Relaxed surfaces of Mn10Ge3Si3 (P-62m)

Miller indices refer to the conventional cell with roughly a = 7.0 Å, c = 4.9 Å. A slab's termination, or an adsorbate's site, needn't be the most stable one. Unless it was free, the lattice is the bulk crystal's, which may come from another functional.

A (0001) slab (9 Ge, 30 Mn and 9 Si atoms, net moment 94.1 μB), relaxed in r2SCAN with the first 16 atoms held:
48
Lattice="7.0667 0 0 -3.5334 6.12 0 0 0 27.769" pbc="T T F"
Mn 3.533 2.04 12.054
Mn 0 4.08 12.054
Mn 1.72 0 13.259
Si 4.268 0 13.259
Mn -0.86 1.489 13.259
Si 1.4 2.424 13.259
Si -2.134 3.696 13.259
Mn 2.673 4.631 13.259
Mn 3.533 2.04 14.464
Mn 0 4.08 14.464
Ge 2.82 0 15.715
Mn 5.359 0 15.715
Mn 0.854 1.479 15.715
Ge -1.41 2.442 15.715
Ge 2.123 3.678 15.715
Mn -2.68 4.641 15.715
Mn 3.533 2.04 6.968
Mn 0 4.08 6.968
Si 4.306 0 8.167
Si 1.38 2.391 8.167
Si -2.153 3.729 8.167
Mn 1.801 0 8.428
Mn -0.901 1.56 8.428
Mn 2.633 4.56 8.428
Mn 3.533 2.04 9.511
Mn 0 4.08 9.511
Ge 2.823 0 10.814
Mn 5.348 0 10.806
Mn 0.859 1.489 10.806
Ge -1.412 2.445 10.814
Ge 2.122 3.675 10.814
Mn -2.674 4.631 10.806
Mn 3.533 2.04 16.994
Mn 0 4.08 16.994
Mn 1.733 0 18.119
Si 4.255 0 18.131
Mn -0.866 1.501 18.119
Si 1.406 2.435 18.131
Si -2.128 3.685 18.131
Mn 2.667 4.619 18.119
Mn 3.533 2.04 19.492
Mn 0 4.08 19.492
Mn 5.326 0 20.422
Mn 0.87 1.508 20.422
Mn -2.663 4.612 20.422
Ge 2.798 0 20.746
Ge -1.399 2.423 20.746
Ge 2.135 3.697 20.746

A (0001) slab (9 Ge, 30 Mn and 9 Si atoms, net moment 97 μB), relaxed in r2SCAN with the first 18 atoms held:
48
Lattice="7.0667 0 0 -3.5334 6.12 0 0 0 29.0205" pbc="T T F"
Mn 3.533 2.04 12.054
Mn 0 4.08 12.054
Mn 1.72 0 13.259
Si 4.268 0 13.259
Mn -0.86 1.489 13.259
Si 1.4 2.424 13.259
Si -2.134 3.696 13.259
Mn 2.673 4.631 13.259
Mn 3.533 2.04 14.464
Mn 0 4.08 14.464
Ge 2.82 0 15.715
Mn 5.359 0 15.715
Mn 0.854 1.479 15.715
Ge -1.41 2.442 15.715
Ge 2.123 3.678 15.715
Mn -2.68 4.641 15.715
Mn 3.533 2.04 16.967
Mn 0 4.08 16.967
Mn 3.533 2.04 6.941
Si 1.387 2.407 8.196
Si -2.142 3.716 8.196
Si 0.756 6.118 8.196
Mn 1.763 0.011 8.426
Mn 6.176 1.521 8.426
Mn 2.662 4.588 8.426
Mn 0 4.08 9.337
Mn 3.533 2.04 9.538
Mn 5.354 0.012 10.841
Mn 0.867 1.477 10.841
Ge -1.4 2.456 10.804
Ge 2.106 3.679 10.804
Mn 4.379 4.631 10.841
Ge -0.706 6.104 10.804
Si 4.265 0.001 18.144
Si 1.402 2.426 18.144
Si -2.133 3.693 18.144
Mn -0.871 1.519 18.165
Mn 2.654 4.606 18.165
Mn -1.783 6.115 18.165
Mn 0 4.08 19.404
Mn 3.533 2.04 19.517
Mn 0.865 1.53 20.441
Mn -2.641 4.606 20.441
Mn 1.776 6.104 20.441
Ge 2.79 0.037 20.911
Ge 5.64 2.397 20.911
Ge 2.171 3.686 20.911
Mn 0 4.08 22.139

A (10-12) slab (15 Ge, 50 Mn and 15 Si atoms, net moment 161 μB), relaxed in r2SCAN:
80
Lattice="7.0667 0 0 0 13.1893 0 0 0 25.2193" pbc="T T F"
Ge 5.625 2.298 7.085
Si 4.933 8.751 7.182
Mn 3.456 10.7 7.4
Mn 0.13 4.136 7.589
Ge 2.735 13.11 7.686
Mn 0.757 1.411 7.768
Mn 2.801 7.846 7.754
Si 0.804 6.491 7.953
Mn 5.265 0.096 8.212
Mn 5.362 6.581 8.183
Mn 0.059 8.795 8.207
Mn 3.445 2.254 8.306
Ge 5.693 10.881 8.701
Si 4.933 4.266 8.832
Mn 2.664 5.148 8.783
Mn 0.879 11.878 8.823
Ge 2.113 9.742 9.308
Si 1.401 3.127 9.433
Mn 6.21 2.319 9.877
Mn 7.051 5.126 9.906
Mn 4.404 8.932 9.883
Mn 3.542 11.766 9.886
Mn 1.769 0.902 10.373
Si 4.271 0.923 10.368
Mn 1.807 7.522 10.418
Ge 6.354 7.514 10.356
Mn 3.542 3.261 10.659
Mn 7.062 9.885 10.664
Mn 4.371 6.158 10.933
Mn 6.205 12.719 10.896
Ge 2.106 5.243 11.289
Si 1.408 11.865 11.266
Ge 5.652 4.109 11.716
Si 4.928 10.68 11.683
Mn 2.659 9.806 12.013
Mn 0.851 3.193 12.065
Mn 3.54 12.646 12.194
Mn 7.049 6.092 12.271
Ge 2.833 1.83 12.61
Mn 5.361 1.83 12.61
Si 0.719 8.425 12.61
Mn 5.239 8.425 12.61
Mn 7.049 10.758 12.948
Mn 3.54 4.204 13.026
Mn 0.851 0.468 13.155
Mn 2.659 7.044 13.207
Si 4.928 6.171 13.536
Ge 5.652 12.741 13.504
Ge 2.106 11.607 13.931
Si 1.408 4.985 13.954
Mn 6.205 4.131 14.323
Mn 4.371 10.692 14.287
Mn 3.542 0.4 14.56
Mn 7.062 6.965 14.556
Mn 1.769 2.759 14.846
Mn 1.807 9.329 14.802
Si 4.271 2.738 14.852
Ge 6.354 9.336 14.864
Mn 6.21 1.342 15.342
Mn 3.542 5.084 15.334
Mn 4.404 7.918 15.337
Mn 7.051 11.725 15.313
Si 1.401 0.534 15.787
Ge 2.113 7.108 15.911
Mn 0.879 4.972 16.396
Mn 2.664 11.702 16.436
Si 4.933 12.584 16.387
Ge 5.693 5.969 16.518
Mn 3.445 1.407 16.913
Mn 5.265 3.565 17.007
Mn 0.059 8.055 17.012
Mn 5.362 10.269 17.036
Si 0.804 10.359 17.267
Mn 0.757 2.25 17.451
Ge 2.735 3.74 17.533
Mn 2.801 9.004 17.466
Mn 0.13 12.714 17.63
Mn 3.456 6.151 17.819
Si 4.933 8.1 18.037
Ge 5.625 1.363 18.134

A (11-22) slab (18 Ge, 60 Mn and 18 Si atoms, net moment 189.1 μB), relaxed in r2SCAN with the first 32 atoms held:
96
Lattice="8.607 0 0 0 12.2399 0 0 0 25.5563" pbc="T T F"
Si 3.701 0 11.174
Mn 7.906 1.479 11.242
Mn 7.906 10.761 11.242
Si 3.154 3.696 11.554
Si 3.154 8.544 11.554
Mn 4.992 2.04 11.745
Mn 2.891 6.12 11.737
Mn 4.992 10.2 11.745
Mn 0.714 4.08 11.783
Mn 7.108 6.12 11.797
Mn 0.714 8.16 11.783
Ge 6.864 3.678 11.967
Ge 6.864 8.562 11.967
Mn 2.109 1.489 12.281
Mn 2.109 10.751 12.281
Ge 6.292 0 12.365
Si 0.8 6.12 13.191
Mn 5.005 4.641 13.26
Mn 5.005 7.599 13.26
Si 0.253 2.424 13.571
Si 0.253 9.816 13.571
Mn 4.207 0 13.814
Mn 8.598 0 13.754
Mn 6.421 2.04 13.8
Mn 2.09 4.08 13.762
Mn 2.09 8.16 13.762
Mn 6.421 10.2 13.8
Ge 3.963 2.442 13.984
Ge 3.963 9.798 13.984
Mn 7.815 4.631 14.298
Mn 7.815 7.609 14.298
Ge 3.391 6.12 14.382
Si 0.889 0 7.231
Mn 5.316 1.469 7.394
Mn 5.316 10.77 7.394
Mn 2.033 2.121 7.539
Si 0.283 3.735 7.481
Si 0.283 8.505 7.481
Mn 2.033 10.119 7.539
Ge 4.008 3.673 7.668
Mn 6.467 4.082 7.682
Mn 6.467 8.158 7.682
Ge 4.008 8.567 7.668
Mn 0.067 6.12 7.887
Ge 3.4 0 8.04
Mn 4.317 6.12 8.045
Mn 7.963 1.514 8.33
Mn 7.963 10.726 8.33
Si 6.565 6.12 9.142
Mn 2.195 4.607 9.165
Mn 2.195 7.633 9.165
Si 6.092 2.422 9.578
Si 6.092 9.818 9.578
Mn 3.624 2.017 9.693
Mn 7.876 4.104 9.739
Mn 7.876 8.135 9.739
Mn 3.624 10.223 9.693
Mn 1.448 0 9.838
Mn 5.813 0 9.767
Ge 1.163 2.451 9.959
Ge 1.163 9.789 9.959
Mn 5.02 4.585 10.285
Mn 5.02 7.655 10.285
Ge 0.63 6.12 10.375
Si 6.478 0 15.177
Mn 2.061 1.494 15.207
Mn 2.061 10.746 15.207
Si 5.971 3.7 15.573
Si 5.971 8.54 15.573
Mn 5.699 6.12 15.725
Mn 7.795 2.018 15.803
Mn 3.541 4.104 15.843
Mn 1.261 6.12 15.768
Mn 3.541 8.136 15.843
Mn 7.795 10.222 15.803
Ge 1.033 3.674 15.991
Ge 1.033 8.565 15.991
Mn 4.972 1.549 16.326
Mn 4.972 10.691 16.326
Ge 0.531 0 16.511
Mn 7.709 4.649 17.208
Mn 7.709 7.591 17.208
Si 3.727 6.12 17.352
Mn 2.955 0 17.482
Mn 6.885 0 17.654
Si 3.095 2.45 17.66
Si 3.095 9.79 17.66
Mn 5.021 3.998 17.899
Mn 5.021 8.242 17.899
Mn 0.684 2.057 17.979
Mn 0.684 10.183 17.979
Mn 1.943 4.666 18.159
Mn 1.943 7.574 18.159
Ge 6.82 2.401 18.254
Ge 6.82 9.839 18.254
Ge 6.137 6.12 18.504

A (10-10) slab (6 Ge, 20 Mn and 6 Si atoms, net moment 63.6 μB), relaxed in r2SCAN with the first 12 atoms held:
32
Lattice="4.9135 0 0 0 7.0667 0 0 0 25.041" pbc="T T F"
Mn 2.457 0.86 10.292
Mn 0 6.213 10.302
Mn 0 1.708 11.781
Si 2.457 2.799 11.781
Ge 0 4.247 11.781
Mn 2.457 5.347 11.781
Mn 2.457 0.86 13.27
Mn 0 6.213 13.26
Mn 1.252 3.533 13.821
Mn 3.662 3.533 13.821
Ge 0 1.41 14.223
Si 2.457 5.667 14.205
Mn 0 2.551 7.149
Mn 2.457 4.44 7.244
Mn 1.238 0.007 7.727
Mn 3.675 0.007 7.727
Ge 0 4.918 7.826
Si 2.457 2.131 7.918
Ge 0 1.409 9.38
Si 2.457 5.687 9.388
Mn 1.248 3.548 9.709
Mn 3.665 3.548 9.709
Si 2.457 2.151 15.478
Ge 0 4.907 15.482
Mn 1.245 7.066 15.885
Mn 3.668 7.066 15.885
Mn 2.457 4.417 16.405
Mn 0 2.611 16.463
Mn 2.457 1.809 17.871
Mn 0 5.234 17.936
Si 2.457 6.29 17.953
Ge 0 0.735 18.116
